Relaxed structures: amorphous SiO2/HfO2 with an oxide layer of 75% W and 25% Ga

Each slab has the added oxide between SiO2 below and HfO2 above. Learned potentials melted, quenched and relaxed it. DFT then relaxed only its middle, for up to 12 steps.

A slab (Ga2Hf24O117Si24W6), relaxed in r2SCAN:
173
Lattice="10.5 0 0 0 10.5 0 0 0 30" pbc="T T F"
O 4.05 3.231 5.144
O 6.595 4.036 5.216
O 1.349 4.02 5.396
O 7.47 6.649 5.407
O 6.12 1.372 5.553
O 3.249 5.728 5.626
O 5.039 7.69 5.561
Si 5.555 2.891 5.728
O 9.084 4.483 5.815
O 6.96 9.418 5.763
Si 2.902 4.169 5.876
Si 7.578 5.099 5.98
Si 6.583 7.89 6.043
O 8.576 0.774 6.235
Si 0.034 3.964 6.38
Si 3.808 7.034 6.39
Si 7.029 0.372 6.489
O 2.605 8.134 6.5
O 0.534 10.145 6.732
O 0.008 2.388 6.768
Si 9.966 0.881 7.045
O 5.448 2.96 7.335
Si 1.488 8.949 7.386
O 2.979 3.756 7.467
O 6.995 5.216 7.516
O 0.316 5.029 7.572
O 6.71 7.757 7.667
O 4.504 6.445 7.764
O 0.514 7.755 7.942
O 6.599 0.377 8.114
Si 6.077 6.374 8.234
Si 4.164 3.02 8.291
O 2.411 9.719 8.472
O 9.461 0.794 8.574
Si 0.559 6.25 8.583
O 3.743 1.508 8.7
O 2.042 5.997 9.226
Si 2.512 0.6 9.352
O 4.805 3.87 9.542
O 1.105 1.306 9.566
Si 6.8 0.455 9.809
O 9.966 6.217 9.767
O 6.175 6.251 9.819
Si 9.938 0.976 10.115
O 7.682 3.698 10.11
O 5.937 1.77 10.393
Si 6.116 3.366 10.361
O 8.225 0.629 10.496
O 6.106 9.658 10.647
Si 2.479 6.451 10.707
O 2.622 8.051 10.658
O 3.028 0.13 10.834
O 9.909 2.449 10.917
O 10.383 10.117 11.006
Si 5.475 6.072 11.243
O 3.886 5.919 11.259
Si 8.746 3.445 11.362
Si 10.215 6.145 11.362
O 5.907 4.503 11.716
O 1.298 5.922 11.694
Si 2.851 9.287 11.672
O 9.323 4.908 11.891
O 9.893 7.621 11.98
O 6.022 7.335 12.103
Si 5.759 8.971 12.071
Si 0.041 9.097 12.191
O 4.209 9.114 12.523
O 7.885 2.869 12.618
O 1.585 9.155 12.689
Ga 6.587 3.795 13.391
O 6.531 9.643 13.378
O 9.765 9.557 13.592
O 5.078 3.023 14.058
O 6.761 5.345 14.409
O 2.919 1.354 14.606
Si 6.169 9.895 14.931
O 3.23 7.017 14.952
O 8.815 7.485 15.07
O 9.711 0.98 15.247
O 8.115 3.438 15.287
W 9.253 9.114 15.257
O 5.504 0.785 15.392
W 4.18 2.145 15.402
O 2.952 3.938 15.487
O 5.253 8.712 15.541
O 7.618 9.829 15.748
W 9.384 2.475 16.063
W 6.807 5.054 16.197
O 0.438 3.434 16.297
W 4.124 7.456 16.317
O 0.859 6.106 16.481
O 5.795 3.713 16.599
O 10.464 8.957 16.63
W 1.903 4.635 16.734
O 5.755 6.46 16.704
O 3.679 2.014 17.206
O 8.206 5.33 17.332
O 3.341 5.829 17.33
O 3.152 8.605 17.299
O 8.662 1.96 17.568
Ga 0.597 7.534 17.636
O 1.911 4.063 18.45
O 1.851 7.323 19.034
O 9.83 7.36 19.02
O 2.053 0.215 19.128
O 4.552 0.164 19.195
Hf 3.377 1.843 19.215
O 7.28 0.214 19.281
O 7.197 3.678 19.28
O 9.714 3.78 19.315
O 4.47 7.268 19.299
O 7.327 7.309 19.282
O 9.763 0.191 19.385
O 4.316 3.788 19.353
Hf 8.328 5.414 19.453
Hf 3.313 5.567 19.478
Hf 3.214 9.041 19.471
Hf 8.415 1.973 19.634
Hf 8.389 9.042 19.683
O 1.747 2.22 20.531
Hf 0.705 0.335 20.691
Hf 5.841 0.245 20.779
Hf 5.795 3.713 20.768
Hf 0.525 3.795 20.773
O 1.732 5.467 20.782
Hf 0.564 7.268 20.758
Hf 5.876 7.256 20.778
O 1.724 8.99 20.933
O 6.936 5.476 20.96
O 4.439 1.925 21.125
O 6.972 1.979 21.088
O 9.671 5.619 21.148
O 6.983 9.009 21.126
O 9.763 2.022 21.237
O 4.446 5.544 21.219
O 9.68 8.863 21.226
O 4.437 9.02 21.193
O 0.345 0.257 22.875
O 5.597 0.256 22.881
O 0.344 3.754 22.877
O 5.594 3.753 22.882
O 0.341 7.252 22.87
O 5.592 7.251 22.876
O 3.067 0.256 23.075
O 8.314 0.252 23.072
O 3.064 3.754 23.076
O 8.313 3.751 23.075
O 3.061 7.254 23.065
O 8.312 7.253 23.064
Hf 4.181 2.005 23.366
Hf 9.43 2.002 23.359
Hf 4.178 5.505 23.36
Hf 9.428 5.503 23.354
Hf 4.178 9.003 23.357
Hf 9.428 9.002 23.352
Hf 6.842 0.25 24.466
Hf 1.591 0.252 24.462
Hf 1.589 3.753 24.465
Hf 6.842 3.752 24.467
Hf 1.589 7.253 24.457
Hf 6.841 7.25 24.46
O 0.292 2.005 24.837
O 5.543 2.006 24.846
O 0.291 5.508 24.833
O 5.542 5.506 24.837
O 0.293 9.004 24.827
O 5.544 9.001 24.832
O 2.735 2.004 24.889
O 7.986 2 24.886
O 2.733 5.506 24.883
O 7.986 5.504 24.881
O 2.735 9 24.882
O 7.987 8.999 24.882

A slab (Ga2Hf24O117Si24W6), relaxed in r2SCAN:
173
Lattice="10.5 0 0 0 10.5 0 0 0 30" pbc="T T F"
O 5.556 5.339 5.255
O 2.915 6.08 5.282
O 3.831 10.454 5.295
O 4.749 7.971 5.376
O 6.627 9.704 5.399
O 1.243 9.675 5.529
O 7.293 3.114 5.807
Si 4.431 6.442 5.761
O 9.223 9.119 5.797
Si 5.069 9.499 5.834
O 1.045 4.351 5.916
O 0.517 7.113 5.914
Si 2.395 0.167 6.093
O 1.891 1.73 6.148
O 9.864 2.401 6.219
Si 1.555 5.878 6.172
Si 6.113 4.17 6.254
Si 0.204 8.68 6.306
Si 7.862 9.688 6.475
Si 0.844 2.901 6.652
O 4.822 3.277 6.726
Si 8.362 2.306 6.785
O 8.015 0.734 6.964
O 4.457 6.346 7.375
O 5.171 9.845 7.434
O 6.718 4.893 7.592
O 2.683 10.059 7.58
O 7.599 8.615 7.69
O 1.917 5.953 7.753
O 0.293 8.938 7.913
Si 4.509 2.993 8.306
O 8.348 3.036 8.256
O 0.941 3.118 8.266
Si 3.371 5.82 8.438
Si 4.021 10.445 8.415
O 3.85 1.557 8.505
Si 7.117 3.914 8.836
O 3.652 4.265 8.855
O 5.874 2.961 9.194
Si 7.542 8.445 9.279
Si 10.461 8.854 9.487
O 9.047 8.139 9.744
O 6.676 7.194 9.841
O 4.14 9.741 9.836
Si 0.856 3.402 9.886
O 3.184 6.532 9.865
O 7.055 9.826 9.95
O 7.677 4.774 10.08
O 10.382 10.364 10.11
O 0.946 5.021 10.249
O 0.99 7.829 10.161
O 10.015 2.571 10.367
Si 1.711 6.451 10.59
O 2.032 2.683 10.777
Si 7.175 6.065 10.907
Si 9.888 1.098 11.079
Si 4.184 9.989 11.434
Si 7.114 10.271 11.512
O 8.357 0.84 11.614
O 5.846 5.533 11.735
O 5.579 0.256 11.832
O 2.938 0.414 11.804
O 8.251 6.646 11.971
Si 2.006 1.7 12.084
O 1.988 6.676 12.168
O 4.003 8.545 12.153
O 0.471 1.178 12.302
O 7.334 9.019 12.483
Si 3.088 7.511 13.004
Si 7.886 7.68 13.228
O 2.626 2.384 13.409
O 7.343 4.259 13.49
W 5.536 5.28 13.548
O 4.034 6.303 13.582
O 4.786 3.658 13.68
O 6.674 6.827 13.94
O 10.181 4.109 13.989
O 9.051 8.135 14.214
O 2.451 8.252 14.27
W 8.635 3.86 14.659
W 3.93 1.928 14.752
O 3.159 0.297 14.982
O 5.664 1.418 15.009
O 8.46 2.164 15.239
O 5.57 5.191 15.541
O 7.069 9.456 15.726
O 0.617 9.411 15.823
Ga 9.246 8.896 15.888
O 4.49 8.629 15.984
W 2.353 9.122 15.96
O 8.303 4.955 16.092
O 3.546 2.797 16.177
Hf 7.136 1.155 16.517
O 8.856 0.038 16.936
O 6.551 3.194 16.912
W 5.964 8.731 16.94
W 6.53 4.968 17.037
O 9.189 7.457 16.98
O 6.4 6.96 17.136
O 2.361 7.655 17.056
O 2.762 10.194 17.389
O 5.65 0.067 17.568
O 5.328 4.975 18.509
O 7.769 1.811 18.566
O 7.811 5.212 18.591
Ga 3.327 7.193 18.592
O 7.404 8.886 18.567
O 4.695 8.515 18.711
O 2.606 2.005 18.82
O 2.793 5.409 18.788
Hf 9.071 7.077 18.832
Hf 3.887 0.375 18.876
O 10.262 1.88 18.864
O 10.308 5.29 18.874
O 10.155 8.893 18.943
Hf 8.997 0.099 18.995
O 5.07 2.063 18.954
Hf 3.728 3.645 19.225
Hf 9.104 3.568 19.204
O 2.257 7.41 20.088
O 2.301 10.455 20.199
Hf 1.191 1.839 20.297
Hf 6.491 1.782 20.321
Hf 1.237 5.49 20.285
Hf 6.256 8.725 20.274
Hf 6.41 5.396 20.354
O 7.588 7.083 20.354
Hf 0.994 8.926 20.417
O 7.574 0.055 20.478
O 7.574 3.562 20.522
O 2.244 3.688 20.604
O 5.044 0.047 20.666
O 10.296 0.187 20.802
O 10.273 3.578 20.808
O 4.994 3.773 20.825
O 5.112 6.994 20.794
O 10.34 7.077 20.793
O 0.958 1.855 22.444
O 6.208 1.855 22.442
O 0.959 5.356 22.446
O 6.209 5.357 22.444
O 0.962 8.85 22.449
O 6.21 8.853 22.445
O 3.681 1.863 22.638
O 8.931 1.854 22.636
O 3.68 5.366 22.64
O 8.932 5.358 22.64
O 3.681 8.861 22.639
O 8.933 8.855 22.639
Hf 4.796 0.111 22.925
Hf 10.047 0.106 22.927
Hf 4.796 3.614 22.926
Hf 10.046 3.607 22.927
Hf 4.799 7.112 22.928
Hf 10.05 7.107 22.931
Hf 2.211 1.862 24.028
Hf 7.459 1.855 24.026
Hf 2.211 5.362 24.032
Hf 7.461 5.356 24.029
Hf 2.214 8.86 24.033
Hf 7.462 8.855 24.029
O 0.915 0.112 24.401
O 6.164 0.11 24.401
O 0.915 3.612 24.402
O 6.165 3.61 24.4
O 8.606 3.604 24.45
O 0.92 7.106 24.407
O 6.169 7.107 24.402
O 3.357 0.113 24.451
O 8.606 0.105 24.451
O 3.357 3.613 24.452
O 3.363 7.114 24.459
O 8.611 7.107 24.457

A slab (Ga2Hf24O117Si24W6), relaxed in r2SCAN:
173
Lattice="10.5 0 0 0 10.5 0 0 0 30" pbc="T T F"
O 7.792 6.409 5.213
O 9.318 0.576 5.326
O 5.131 6.697 5.321
O 4.4 3.028 5.403
O 6.5 4.325 5.366
O 0.735 9.336 5.35
O 9.634 3.344 5.497
O 1.735 3.892 5.588
O 2.828 7.731 5.61
O 7.236 1.981 5.651
O 10.344 5.91 5.704
Si 6.416 5.857 5.787
Si 8.843 1.992 5.987
Si 5.953 2.95 5.968
O 9.013 8.357 5.966
Si 0.259 4.372 6.107
Si 9.833 9.723 6.063
Si 9.035 6.769 6.168
Si 2.049 9.017 6.208
Si 3.193 3.701 6.316
O 2.794 10.474 6.315
Si 3.943 6.858 6.423
O 3.531 5.275 6.797
O 3.059 2.506 7.438
O 6.294 5.914 7.417
O 9.304 1.963 7.556
O 5.747 2.725 7.557
Si 2.815 0.906 7.668
O 0.318 4.396 7.735
O 8.743 6.346 7.741
O 4.352 7.884 7.66
O 1.593 8.544 7.69
O 9.842 10.011 7.663
Si 10.226 0.905 8.39
O 1.346 0.961 8.359
Si 7.461 5.685 8.519
O 3.918 0.04 8.553
O 7.516 4.09 8.836
Si 4.3 8.959 8.912
Si 6.231 3.101 9.032
O 1.687 6.332 9.033
Si 0.71 5.052 9.125
Si 1.666 7.938 9.163
O 5.734 8.886 9.674
O 4.97 3.821 9.788
O 3.057 8.437 9.85
O 6.632 1.787 9.899
O 1.485 3.868 9.88
O 7.015 6.336 9.916
O 0.333 8.455 9.881
O 9.901 1.103 10.008
O 9.917 5.5 10.005
O 8.33 8.939 10.735
Si 6.703 8.921 10.995
Si 9.888 8.646 11.166
Si 4.648 3.819 11.391
Si 0.002 1.056 11.548
Si 6.313 1.434 11.462
Si 1.586 3.604 11.462
Si 6.828 6.06 11.524
O 1.356 1.99 11.629
Si 9.813 5.661 11.627
O 6.266 10.33 11.705
O 4.995 2.298 11.887
O 3.108 4.043 11.863
O 5.628 5.024 11.941
O 0.006 9.958 11.927
O 8.25 5.388 11.997
O 10.041 7.248 12.013
O 6.472 7.609 11.965
O 0.416 4.555 12.165
O 7.453 2.04 12.397
O 9.754 1.685 12.867
W 8.351 1.994 14.095
O 2.01 6.026 14.051
O 7.155 6.08 14.394
O 7.666 0.409 14.562
O 7.197 3.247 14.688
O 9.821 5.582 14.684
O 4.465 5.452 15.014
O 9.374 8.353 15.136
O 4.797 1.413 15.348
O 9.613 2.17 15.447
Ga 6.263 4.727 15.394
W 2.922 6.279 15.449
W 8.618 6.545 15.395
O 3.913 8.021 15.634
O 2.375 2.501 16.047
O 6.815 8.04 15.959
Ga 7.483 9.783 15.989
O 1.417 7.704 16.138
O 0.808 10.351 16.3
W 4.098 2.326 16.585
O 7.682 5.245 16.606
W 0.06 8.764 16.59
O 5.228 3.763 16.743
Hf 0.542 2.084 16.937
O 2.326 5.314 16.852
W 5.199 8.174 16.875
O 5.799 10.024 16.891
O 8.898 9.893 17.071
O 9.372 6.854 17.163
O 10.446 3.929 17.627
O 5.29 6.539 17.561
O 4.159 1.356 18.144
Hf 8.89 5.04 18.317
O 4.256 8.83 18.43
O 10.276 1.15 18.517
O 0.162 8.798 18.515
O 1.765 2.666 18.643
O 7.268 3.674 18.636
O 7.333 0.974 18.819
Hf 1.715 4.76 18.782
O 7.131 8.956 18.846
O 3.79 4.168 18.975
Hf 5.673 4.914 19.031
Hf 5.603 10.474 19.03
Hf 8.924 10.199 19.123
O 10.482 5.867 19.441
O 7.569 6.072 19.443
O 2.33 6.633 19.585
Hf 3.492 2.423 20.192
O 5.251 6.58 20.239
Hf 0.478 7.661 20.196
Hf 0.359 2.155 20.31
Hf 7.409 2.458 20.272
Hf 7.041 7.69 20.339
Hf 3.712 7.892 20.254
O 5.319 1.393 20.385
O 9.119 3.637 20.535
O 9.065 8.647 20.614
O 9.067 1.02 20.688
O 2.048 1.19 20.699
O 1.851 3.872 20.743
O 5.747 3.872 20.745
O 2.007 8.899 20.75
O 5.442 9.15 20.729
O 0.272 2.619 22.381
O 3.77 2.62 22.381
O 7.271 2.62 22.383
O 0.272 7.87 22.373
O 3.773 7.871 22.373
O 7.274 7.871 22.375
O 0.273 5.146 22.571
O 3.769 5.146 22.568
O 7.271 5.147 22.57
O 0.272 10.398 22.57
O 3.777 10.399 22.57
O 7.275 10.4 22.567
Hf 2.021 4.029 22.863
Hf 5.52 4.031 22.86
Hf 9.021 4.031 22.862
Hf 2.025 9.283 22.853
Hf 5.525 9.283 22.854
Hf 9.023 9.282 22.856
Hf 0.273 1.366 23.965
Hf 3.775 1.366 23.964
Hf 7.274 1.367 23.964
Hf 0.274 6.618 23.958
Hf 3.771 6.619 23.956
Hf 7.272 6.619 23.958
O 2.02 2.659 24.339
O 5.518 2.663 24.337
O 9.024 2.661 24.337
O 2.021 7.911 24.326
O 5.522 7.914 24.328
O 9.025 7.912 24.33
O 2.025 0.217 24.384
O 5.527 0.219 24.386
O 9.021 0.218 24.388
O 2.023 5.469 24.388
O 5.52 5.473 24.382
O 9.021 5.471 24.385

A slab (Ga2Hf24O117Si24W6), relaxed in r2SCAN:
173
Lattice="10.5 0 0 0 10.5 0 0 0 30" pbc="T T F"
O 3.676 7.601 5.115
O 3.082 10.198 5.249
O 5.307 5.463 5.331
O 2.122 2.226 5.412
O 2.661 4.949 5.406
O 0.123 4.007 5.607
O 5.762 9.239 5.622
Si 3.829 6.07 5.713
O 0.396 0.261 5.84
Si 4.127 9.036 5.794
O 7.866 4.524 5.864
O 7.292 7.121 5.856
O 8.358 9.813 5.919
Si 1.979 0.696 5.988
O 8.884 2.026 5.965
Si 1.704 3.715 5.969
Si 6.698 5.622 6.211
Si 9.169 3.607 6.289
Si 7.172 8.71 6.288
Si 9.377 0.523 6.418
O 3.804 6.419 7.295
O 4.008 9.13 7.411
O 2.336 0.606 7.583
O 1.901 3.538 7.571
O 6.119 5.39 7.763
O 9.402 3.874 7.875
O 7.287 8.563 7.922
O 9.405 0.626 8.044
O 8.967 6.445 8.158
Si 3.455 10.267 8.406
Si 4.685 5.792 8.486
Si 9.754 5.168 8.779
O 0.86 5.498 8.832
Si 8.414 7.812 8.833
O 4.608 0.813 8.929
Si 2.031 4.321 8.965
O 9.719 8.784 9.088
O 3.6 4.76 9.175
Si 9.716 10.39 9.434
O 5.007 6.93 9.57
O 2.83 9.655 9.788
O 6.017 9.401 9.944
O 0.453 0.77 9.986
O 1.585 3.264 10.103
O 7.58 7.404 10.142
Si 5.451 0.364 10.278
O 9.164 4.971 10.291
Si 6.033 7.852 10.384
O 8.642 10.432 10.647
O 6.488 1.514 10.726
Si 1.118 1.937 10.9
Si 2.991 10.231 11.321
O 2.385 1.199 11.541
O 4.548 0.028 11.587
Si 8.631 4.864 11.823
O 7.747 3.487 11.892
O 5.735 7.632 11.954
Si 7.041 2.08 12.144
O 0.181 2.383 12.122
O 10.487 7.289 12.08
Si 8.761 10.099 12.227
O 2.376 9.153 12.351
O 7.744 6.054 12.464
O 7.954 8.777 12.636
O 3.749 4.809 12.672
O 10.314 9.911 12.663
O 9.885 4.732 12.827
O 8.085 0.975 12.879
Si 7.042 7.439 12.903
W 0.851 8.335 13.097
O 5.866 2.168 13.237
Si 0.081 3.395 13.396
O 2.135 6.806 13.698
O 1.549 3.902 13.946
W 2.907 5.241 14.079
O 9.653 2.702 14.497
O 6.63 7.497 14.466
Si 5.519 1.386 14.622
O 5.731 10.295 14.63
O 0.211 8.368 14.757
O 4.018 1.818 15.024
Ga 8.53 1.422 15.072
O 4.429 5.623 15.144
O 8.492 9.992 15.178
Ga 6.872 9.088 15.349
O 6.783 1.925 15.652
O 1.412 0.166 15.865
O 2.308 5.025 16.128
O 7.412 5.47 16.105
O 10.147 4.942 16.343
Hf 10.216 9.758 16.299
Hf 2.842 1.262 16.544
O 3.78 9.727 16.468
Hf 5.546 6.272 16.645
O 9.445 1.21 16.716
O 6.612 8.091 17.018
O 1.451 2.675 17.182
W 8.615 4.883 17.259
O 9.948 8.124 17.307
O 4.874 1.857 17.396
O 7.86 3.246 17.629
W 1.352 4.743 17.568
O 4.103 7.383 17.695
O 7.141 0.162 17.835
W 6.565 1.825 17.828
W 3.718 9.098 18.105
O 1.121 6.382 18.182
Hf 10.377 1.87 18.345
O 5.646 5.148 18.273
O 2.955 0.426 18.494
O 0.206 10.358 18.596
O 10.159 4.059 18.659
O 8.443 5.987 18.656
O 2.544 4.265 18.868
Hf 6.982 8.59 18.988
O 5.207 9.688 19.033
Hf 0.24 8.138 19.093
O 2.256 8.683 19.2
O 6.227 2.065 19.594
O 8.826 8.841 19.558
O 8.91 1.714 19.701
O 1.173 1.865 20.044
O 6.182 7.23 20.099
Hf 5.746 5.332 20.305
Hf 2.146 0.143 20.414
Hf 9.424 5.163 20.5
O 10.271 6.842 20.496
Hf 9.12 0.051 20.603
Hf 2.367 3.409 20.64
Hf 5.287 0.606 20.742
O 3.622 1.76 20.797
O 7.149 10.037 20.915
O 7.46 4.575 20.976
O 4.078 4.45 21.077
O 0.442 9.664 21.079
O 3.874 9.731 21.136
O 0.521 4.184 21.16
O 2.165 0.409 22.738
O 5.665 0.412 22.732
O 9.156 0.411 22.735
O 2.167 5.661 22.742
O 5.67 5.664 22.744
O 9.159 5.662 22.746
O 2.17 3.132 22.931
O 5.667 3.135 22.936
O 9.165 3.136 22.934
O 2.169 8.382 22.934
O 5.671 8.382 22.937
O 9.167 8.382 22.934
Hf 0.418 4.249 23.223
Hf 3.918 4.249 23.225
Hf 7.416 4.252 23.228
Hf 0.417 9.497 23.219
Hf 3.92 9.496 23.218
Hf 7.418 9.498 23.218
Hf 2.168 1.66 24.321
Hf 5.666 1.658 24.321
Hf 9.164 1.661 24.32
Hf 2.169 6.912 24.326
Hf 5.67 6.911 24.331
Hf 9.167 6.912 24.33
O 0.41 0.364 24.691
O 3.92 0.362 24.691
O 7.413 0.365 24.692
O 0.419 2.805 24.743
O 0.419 5.615 24.698
O 3.918 5.614 24.7
O 7.415 5.615 24.708
O 0.418 8.058 24.748
O 3.919 8.057 24.748
O 3.915 2.804 24.75
O 7.416 2.807 24.75
O 7.421 8.06 24.752

A slab (Ga2Hf24O117Si24W6), relaxed in r2SCAN:
173
Lattice="10.5 0 0 0 10.5 0 0 0 30" pbc="T T F"
O 2.317 4.683 5.11
O 4.77 3.497 5.303
O 10.159 4.002 5.272
O 4.715 6.122 5.38
O 7.372 3.883 5.662
Si 3.841 4.795 5.702
O 1.594 2.268 5.883
Si 1.159 3.825 5.898
O 6.919 7.622 5.914
O 6.469 1.469 6.135
Si 6.066 3.047 6.186
Si 8.874 3.632 6.224
O 2.811 0.039 6.256
O 8.157 9.908 6.256
Si 5.41 7.195 6.39
O 8.982 2.022 6.517
O 4.389 8.449 6.458
O 9.612 7.793 6.67
Si 7.846 0.887 6.813
Si 8.081 8.376 6.798
Si 2.26 1.358 7.032
Si 3.17 9.232 7.149
O 3.602 4.779 7.301
O 1.856 8.238 7.316
O 1.033 4.197 7.485
O 8.996 4.578 7.546
O 3.384 2.216 7.845
O 5.712 3.369 7.758
Si 0.318 7.854 7.791
O 5.585 6.609 7.905
O 1.217 0.791 8.135
Si 4.162 3.597 8.243
O 7.768 0.681 8.398
Si 10.361 4.846 8.399
O 7.567 8.204 8.357
O 3.718 9.927 8.525
O 0.245 6.421 8.565
O 10.392 9.069 8.768
Si 6.55 7.206 9.137
Si 0.691 10.344 9.343
Si 6.717 0.623 9.615
O 5.224 0.952 9.641
O 10.294 3.982 9.698
O 4.179 3.926 9.804
Si 3.432 0.039 10.06
O 5.626 8.13 10.066
O 10.121 0.716 10.186
O 7.434 6.299 10.23
O 1.916 9.782 10.204
O 2.773 1.501 10.536
O 7.561 0.339 10.926
O 2.234 5.19 10.98
Si 9.909 3.712 11.21
Si 3.583 4.317 11.238
O 3.337 7.437 11.181
Si 9 1.033 11.283
O 8.696 2.631 11.293
O 4.236 9.852 11.331
Si 4.662 8.311 11.357
Si 8.255 6.325 11.676
O 0.702 2.97 11.821
O 9.373 5.133 11.777
Si 2.162 6.574 11.825
O 0.817 7.367 11.829
Si 2.084 2.08 11.893
O 4.707 5.234 11.985
O 8.748 7.767 12.156
O 3.234 3.159 12.298
O 9.481 0.514 12.705
O 5.382 7.697 12.673
O 1.68 0.92 12.942
O 7.316 5.884 12.989
Ga 10.262 7.995 13.141
O 2.461 6.046 13.409
W 5.57 5.952 13.469
Si 0.301 0.429 13.645
O 0.375 9.398 14.079
O 5.726 4.229 14.226
O 1.139 3.849 14.529
O 0.081 6.633 14.54
O 4.077 2.163 14.74
O 10.452 1.554 14.818
W 1.509 5.7 14.985
O 5.043 6.623 15.024
O 7.465 0.914 15.535
W 4.914 3.282 15.697
O 2.929 10.462 15.817
W 0.042 3.063 15.876
O 8.89 3.74 16.032
O 2.525 6.705 15.998
O 3.586 4.399 16.207
O 9.287 9.574 16.593
O 0.772 4.769 16.685
O 6.131 4.961 16.727
W 7.717 10.388 16.887
O 6.401 9.193 16.973
O 5.449 2.229 17.07
Hf 4.387 6.206 17.105
O 1.185 8.766 17.108
W 2.743 9.565 17.247
O 0.35 2.129 17.343
O 4.053 8.307 17.409
Hf 7.974 4.946 17.478
O 8.978 6.654 17.495
Hf 9.897 8.318 18.207
O 7.633 0.903 18.465
O 2.977 6 18.561
O 5.827 6.679 18.637
O 2.427 0.221 18.692
O 7.297 3.542 18.776
Hf 0.937 5.219 18.805
O 8.109 8.909 18.935
O 5.079 0.055 19.051
Hf 5.775 2.035 19.129
O 1.786 3.357 19.065
O 9.554 4.571 19.12
Hf 5.995 8.727 19.095
O 4.793 3.86 19.179
O 0.731 7.178 19.271
Hf 0.732 1.476 19.356
O 10.208 10.164 19.395
Ga 5.599 5.382 19.946
O 4.269 8.455 20.216
Hf 8.377 0.066 20.345
O 9.608 1.937 20.383
Hf 3.209 3.647 20.495
Hf 8.388 3.58 20.47
Hf 2.712 7.121 20.455
Hf 3.474 10.42 20.543
O 4.301 1.863 20.575
O 7.088 1.849 20.813
O 1.625 5.26 20.838
O 1.865 1.623 20.942
O 7.095 5.148 20.917
O 4.109 5.537 20.945
O 6.848 9.247 20.893
O 1.959 8.971 20.956
O 2.994 0.103 22.566
O 8.245 0.096 22.574
O 2.992 3.605 22.57
O 8.242 3.602 22.573
O 2.987 7.112 22.568
O 8.239 7.101 22.572
O 0.468 0.104 22.761
O 5.719 0.103 22.767
O 0.466 3.605 22.762
O 5.719 3.603 22.767
O 0.463 7.105 22.762
O 5.714 7.103 22.764
Hf 1.583 8.855 23.05
Hf 1.584 1.854 23.051
Hf 6.834 1.852 23.06
Hf 1.58 5.356 23.053
Hf 6.831 5.355 23.058
Hf 6.832 8.853 23.057
Hf 4.247 0.101 24.152
Hf 9.502 0.1 24.153
Hf 4.247 3.602 24.154
Hf 9.499 3.602 24.155
Hf 4.244 7.104 24.152
Hf 9.497 7.103 24.154
O 2.955 1.855 24.523
O 8.208 1.855 24.529
O 2.952 5.358 24.523
O 8.205 5.355 24.528
O 2.954 8.859 24.524
O 8.205 8.852 24.53
O 0.148 1.852 24.575
O 5.396 1.852 24.58
O 0.145 5.354 24.577
O 5.392 5.354 24.58
O 0.147 8.853 24.577
O 5.395 8.851 24.58
